Relaxed structures from a DFT study of Al(acac) adsorbed on Al/Ni-terminated NiAl(110)

They can include metastable forms and reference structures, such as a clean host or a free molecule. Learned potentials proposed many of the starting structures, and made any amorphous part.

A slab (Al33C5H7Ni32O2), relaxed in rev-vdW-DF2 with the first 32 atoms held:
79
Lattice="9.9787 0 0 -3.3262 9.408 0 0 0 25" pbc="T T F"
Ni 0 0 6
Al 2.495 0 6
Ni 4.989 0 6
Al 7.484 0 6
Al -0.832 2.352 6
Ni 1.663 2.352 6
Al 4.158 2.352 6
Ni 6.652 2.352 6
Ni -1.663 4.704 6
Al 0.832 4.704 6
Ni 3.326 4.704 6
Al 5.821 4.704 6
Al -2.495 7.056 6
Ni 0 7.056 6
Al 2.495 7.056 6
Ni 4.989 7.056 6
Al 0.832 1.176 8.037
Ni 3.326 1.176 8.037
Al 5.821 1.176 8.037
Ni 8.316 1.176 8.037
Ni 0 3.528 8.037
Al 2.495 3.528 8.037
Ni 4.989 3.528 8.037
Al 7.484 3.528 8.037
Al -0.832 5.88 8.037
Ni 1.663 5.88 8.037
Al 4.158 5.88 8.037
Ni 6.653 5.88 8.037
Ni -1.663 8.232 8.037
Al 0.832 8.232 8.037
Ni 3.326 8.232 8.037
Al 5.821 8.232 8.037
Ni 6.654 2.345 10.038
Ni 1.663 2.363 10.041
Al 4.158 2.353 10.049
Ni -1.653 4.707 10.041
Ni 3.313 4.711 10.044
Ni 0.011 7.045 10.044
Al 2.489 7.049 10.047
Al -2.494 7.056 10.049
Ni 4.978 7.063 10.034
Ni 1.673 9.4 10.034
Ni 6.646 9.407 10.038
Al 2.483 0.008 10.056
Al 7.487 0.004 10.07
Al -0.831 2.352 10.075
Al 0.834 4.708 10.085
Al 5.832 4.696 10.056
Ni 3.319 1.212 11.979
Ni 8.314 1.173 12.006
Ni -0.001 3.526 12.005
Ni 4.997 3.493 11.978
Ni 6.689 5.885 11.979
Ni -1.699 8.228 11.978
Ni 3.299 8.194 12.019
Al 4.232 5.83 12.089
Ni 1.695 5.924 12.085
Al 0.76 8.286 12.087
Al 0.826 1.179 12.168
Al 5.822 1.156 12.166
Al 2.495 3.548 12.183
Al 7.489 3.524 12.168
Al -0.812 5.887 12.183
Al 5.801 8.226 12.166
Al 2.485 7.047 13.984
O 3.772 6.572 15.199
O 1.582 8.1 15.181
H 4.607 1.291 15.73
H 6.308 7.188 15.784
C 4.225 7.41 16.085
C 2.203 8.824 16.065
C 3.508 8.543 16.496
C 4.764 0.593 16.571
C 5.585 7.098 16.614
H 3.764 0.272 16.899
H 5.622 6.051 16.947
H 3.965 9.207 17.227
H 5.28 1.114 17.385
H 5.882 7.766 17.43

A slab (Al33C5H7Ni32O2), relaxed in rev-vdW-DF2 with the first 32 atoms held:
79
Lattice="9.9787 0 0 -3.3262 9.408 0 0 0 25" pbc="T T F"
Ni 0 0 6
Al 2.495 0 6
Ni 4.989 0 6
Al 7.484 0 6
Al -0.832 2.352 6
Ni 1.663 2.352 6
Al 4.158 2.352 6
Ni 6.652 2.352 6
Ni -1.663 4.704 6
Al 0.832 4.704 6
Ni 3.326 4.704 6
Al 5.821 4.704 6
Al -2.495 7.056 6
Ni 0 7.056 6
Al 2.495 7.056 6
Ni 4.989 7.056 6
Al 0.832 1.176 8.037
Ni 3.326 1.176 8.037
Al 5.821 1.176 8.037
Ni 8.316 1.176 8.037
Ni 0 3.528 8.037
Al 2.495 3.528 8.037
Ni 4.989 3.528 8.037
Al 7.484 3.528 8.037
Al -0.832 5.88 8.037
Ni 1.663 5.88 8.037
Al 4.158 5.88 8.037
Ni 6.653 5.88 8.037
Ni -1.663 8.232 8.037
Al 0.832 8.232 8.037
Ni 3.326 8.232 8.037
Al 5.821 8.232 8.037
Ni 6.655 2.344 10.039
Ni 1.664 2.361 10.041
Al 4.159 2.352 10.049
Ni -1.651 4.706 10.041
Ni 3.315 4.71 10.046
Ni 0.012 7.044 10.043
Al 2.491 7.048 10.047
Al -2.494 7.055 10.048
Ni 4.978 7.062 10.037
Ni 1.674 9.4 10.032
Ni 6.647 9.405 10.038
Al 2.484 0.007 10.055
Al 7.488 0.002 10.07
Al -0.83 2.351 10.075
Al 0.836 4.706 10.084
Al 5.834 4.695 10.056
Ni 3.323 1.211 11.979
Ni 8.317 1.171 12.006
Ni 0.002 3.524 12.005
Ni 5.001 3.491 11.979
Ni 6.691 5.883 11.979
Ni -1.696 8.225 11.976
Ni 3.3 8.192 12.021
Al 4.234 5.828 12.095
Ni 1.705 5.916 12.082
Al 0.762 8.285 12.083
Al 0.829 1.176 12.168
Al 5.825 1.153 12.168
Al 2.498 3.543 12.183
Al 7.492 3.522 12.167
Al -0.807 5.885 12.181
Al 5.805 8.224 12.168
Al 2.475 7.053 13.984
O 1.403 8.029 15.108
O 3.737 6.743 15.271
H 4.123 1.177 15.583
H 6.153 7.621 16.019
C 1.889 8.825 16.014
C 4.04 7.629 16.174
C 4.302 0.514 16.449
C 3.187 8.684 16.527
H 3.323 0.093 16.724
C 5.387 7.463 16.798
H 5.508 6.428 17.149
H 4.71 1.1 17.28
H 3.528 9.397 17.275
H 5.556 8.164 17.623

A slab (Al33C5H7Ni32O2), relaxed in rev-vdW-DF2 with the first 32 atoms held:
79
Lattice="9.9787 0 0 -3.3262 9.408 0 0 0 25" pbc="T T F"
Ni 0 0 6
Al 2.495 0 6
Ni 4.989 0 6
Al 7.484 0 6
Al -0.832 2.352 6
Ni 1.663 2.352 6
Al 4.158 2.352 6
Ni 6.652 2.352 6
Ni -1.663 4.704 6
Al 0.832 4.704 6
Ni 3.326 4.704 6
Al 5.821 4.704 6
Al -2.495 7.056 6
Ni 0 7.056 6
Al 2.495 7.056 6
Ni 4.989 7.056 6
Al 0.832 1.176 8.037
Ni 3.326 1.176 8.037
Al 5.821 1.176 8.037
Ni 8.316 1.176 8.037
Ni 0 3.528 8.037
Al 2.495 3.528 8.037
Ni 4.989 3.528 8.037
Al 7.484 3.528 8.037
Al -0.832 5.88 8.037
Ni 1.663 5.88 8.037
Al 4.158 5.88 8.037
Ni 6.653 5.88 8.037
Ni -1.663 8.232 8.037
Al 0.832 8.232 8.037
Ni 3.326 8.232 8.037
Al 5.821 8.232 8.037
Ni 4.978 0.006 10.034
Al 7.484 0 10.048
Ni 1.673 2.344 10.033
Ni 6.646 2.351 10.037
Ni -1.664 4.715 10.041
Al 0.832 4.705 10.049
Ni 3.328 4.697 10.038
Ni -0.013 7.063 10.045
Ni 5 7.059 10.041
Ni -3.316 9.397 10.044
Al -0.837 9.401 10.047
Al 4.161 2.356 10.07
Al 9.136 2.36 10.055
Al 5.821 4.704 10.075
Al 2.506 7.048 10.056
Al -2.492 7.06 10.085
Ni 3.299 1.138 12.018
Ni 8.28 1.171 11.977
Ni 4.988 3.525 12.006
Ni -0.006 3.565 11.979
Ni 1.672 5.845 11.978
Ni 6.651 5.878 12.005
Ni 3.363 8.237 11.979
Al 0.759 1.231 12.086
Al 0.906 8.182 12.09
Ni -1.63 8.275 12.085
Al 5.802 1.17 12.166
Al 2.496 3.508 12.166
Al 7.479 3.53 12.168
Al -0.831 5.9 12.183
Al 4.163 5.876 12.168
Al 5.841 8.239 12.182
Al -0.846 9.403 13.984
O 1.537 1.034 15.163
O 0.442 8.976 15.214
H 1.165 3.632 15.678
H 6.282 0.265 15.808
C 2.131 1.785 16.043
C 4.191 0.428 16.093
C 3.44 1.545 16.487
C 1.331 2.948 16.529
C 5.556 0.162 16.634
H 0.336 2.605 16.85
H 2.295 8.527 16.977
H 3.874 2.231 17.212
H 1.827 3.49 17.342
H 5.829 0.845 17.446

A slab (Al33C5H7Ni32O2), relaxed in rev-vdW-DF2 with the first 32 atoms held:
79
Lattice="9.9787 0 0 -3.3262 9.408 0 0 0 25" pbc="T T F"
Ni 0 0 6
Al 2.495 0 6
Ni 4.989 0 6
Al 7.484 0 6
Al -0.832 2.352 6
Ni 1.663 2.352 6
Al 4.158 2.352 6
Ni 6.652 2.352 6
Ni -1.663 4.704 6
Al 0.832 4.704 6
Ni 3.326 4.704 6
Al 5.821 4.704 6
Al -2.495 7.056 6
Ni 0 7.056 6
Al 2.495 7.056 6
Ni 4.989 7.056 6
Al 0.832 1.176 8.037
Ni 3.326 1.176 8.037
Al 5.821 1.176 8.037
Ni 8.316 1.176 8.037
Ni 0 3.528 8.037
Al 2.495 3.528 8.037
Ni 4.989 3.528 8.037
Al 7.484 3.528 8.037
Al -0.832 5.88 8.037
Ni 1.663 5.88 8.037
Al 4.158 5.88 8.037
Ni 6.653 5.88 8.037
Ni -1.663 8.232 8.037
Al 0.832 8.232 8.037
Ni 3.326 8.232 8.037
Al 5.821 8.232 8.037
Ni 4.977 0.006 10.038
Ni 1.674 2.345 10.03
Ni 6.647 2.35 10.037
Ni -1.663 4.714 10.041
Al 0.833 4.705 10.049
Ni 3.329 4.696 10.039
Ni -0.011 7.063 10.047
Ni 5.002 7.058 10.041
Ni -3.316 9.396 10.042
Al -0.836 9.4 10.047
Al 4.158 9.407 10.048
Al 4.161 2.355 10.069
Al 9.136 2.36 10.054
Al 5.823 4.703 10.074
Al 2.507 7.048 10.057
Al -2.49 7.059 10.085
Ni 3.3 1.138 12.018
Ni 8.282 1.168 11.975
Ni 4.99 3.523 12.006
Ni -0.004 3.564 11.978
Ni 1.675 5.844 11.98
Ni 6.654 5.876 12.005
Ni 3.364 8.234 11.979
Al 0.76 1.231 12.08
Al 0.906 8.181 12.1
Ni -1.618 8.268 12.083
Al 5.805 1.169 12.168
Al 2.499 3.505 12.167
Al 7.481 3.528 12.168
Al -0.828 5.895 12.183
Al 4.166 5.874 12.167
Al 5.846 8.237 12.181
Al 2.466 0.012 13.983
O 1.336 0.975 15.063
O 0.392 9.199 15.298
H 0.644 3.532 15.421
C 1.779 1.827 15.941
H 6.084 0.808 16.041
C 3.972 0.721 16.172
C 0.822 2.907 16.316
C 3.074 1.755 16.474
H -0.151 2.467 16.584
C 5.317 0.634 16.816
H 1.193 3.537 17.133
H 3.378 2.509 17.197
H 2.154 9.022 17.194
H 5.445 1.362 17.624

A slab (Al33C5H7Ni32O2), relaxed in rev-vdW-DF2 with the first 32 atoms held:
79
Lattice="9.9787 0 0 -3.3262 9.408 0 0 0 25" pbc="T T F"
Ni 0 0 6
Al 2.495 0 6
Ni 4.989 0 6
Al 7.484 0 6
Al -0.832 2.352 6
Ni 1.663 2.352 6
Al 4.158 2.352 6
Ni 6.652 2.352 6
Ni -1.663 4.704 6
Al 0.832 4.704 6
Ni 3.326 4.704 6
Al 5.821 4.704 6
Al -2.495 7.056 6
Ni 0 7.056 6
Al 2.495 7.056 6
Ni 4.989 7.056 6
Al 0.832 1.176 8.037
Ni 3.326 1.176 8.037
Al 5.821 1.176 8.037
Ni 8.316 1.176 8.037
Ni 0 3.528 8.037
Al 2.495 3.528 8.037
Ni 4.989 3.528 8.037
Al 7.484 3.528 8.037
Al -0.832 5.88 8.037
Ni 1.663 5.88 8.037
Al 4.158 5.88 8.037
Ni 6.653 5.88 8.037
Ni -1.663 8.232 8.037
Al 0.832 8.232 8.037
Ni 3.326 8.232 8.037
Al 5.821 8.232 8.037
Ni 0.01 0.004 10.041
Ni 4.975 0.007 10.044
Ni 1.673 2.342 10.044
Al 4.152 2.345 10.047
Al -0.832 2.353 10.049
Ni 6.641 2.359 10.033
Ni 3.336 4.696 10.034
Ni 8.308 4.703 10.038
Ni 4.99 7.05 10.038
Ni -0.001 7.068 10.041
Al 2.494 7.057 10.049
Al 2.497 0.005 10.085
Al 0.82 4.713 10.056
Al 5.823 4.708 10.07
Al -2.495 7.057 10.075
Al 4.169 9.401 10.056
Ni 8.351 1.183 11.979
Ni -0.037 3.525 11.978
Ni 4.962 3.491 12.019
Ni 1.655 5.917 11.979
Ni 6.65 5.878 12.006
Ni -1.666 8.231 12.005
Ni 3.333 8.198 11.978
Al 5.895 1.127 12.088
Ni 3.355 1.223 12.085
Al 2.422 3.583 12.089
Al 0.849 1.184 12.183
Al 7.463 3.523 12.166
Al -0.838 5.884 12.168
Al 4.158 5.861 12.166
Al 5.824 8.229 12.168
Al 0.831 8.254 12.183
Al 4.151 2.342 13.985
O 5.441 1.819 15.177
O 3.296 3.409 15.205
H 8.004 2.367 15.716
H 3.083 6.012 15.791
C 5.933 2.637 16.06
C 3.95 4.104 16.088
C 5.254 3.784 16.495
C 7.295 2.287 16.56
C 3.227 5.297 16.62
H 7.313 1.235 16.881
H 2.221 5.001 16.953
H 5.741 4.429 17.224
H 7.625 2.939 17.376
H 3.768 5.789 17.435
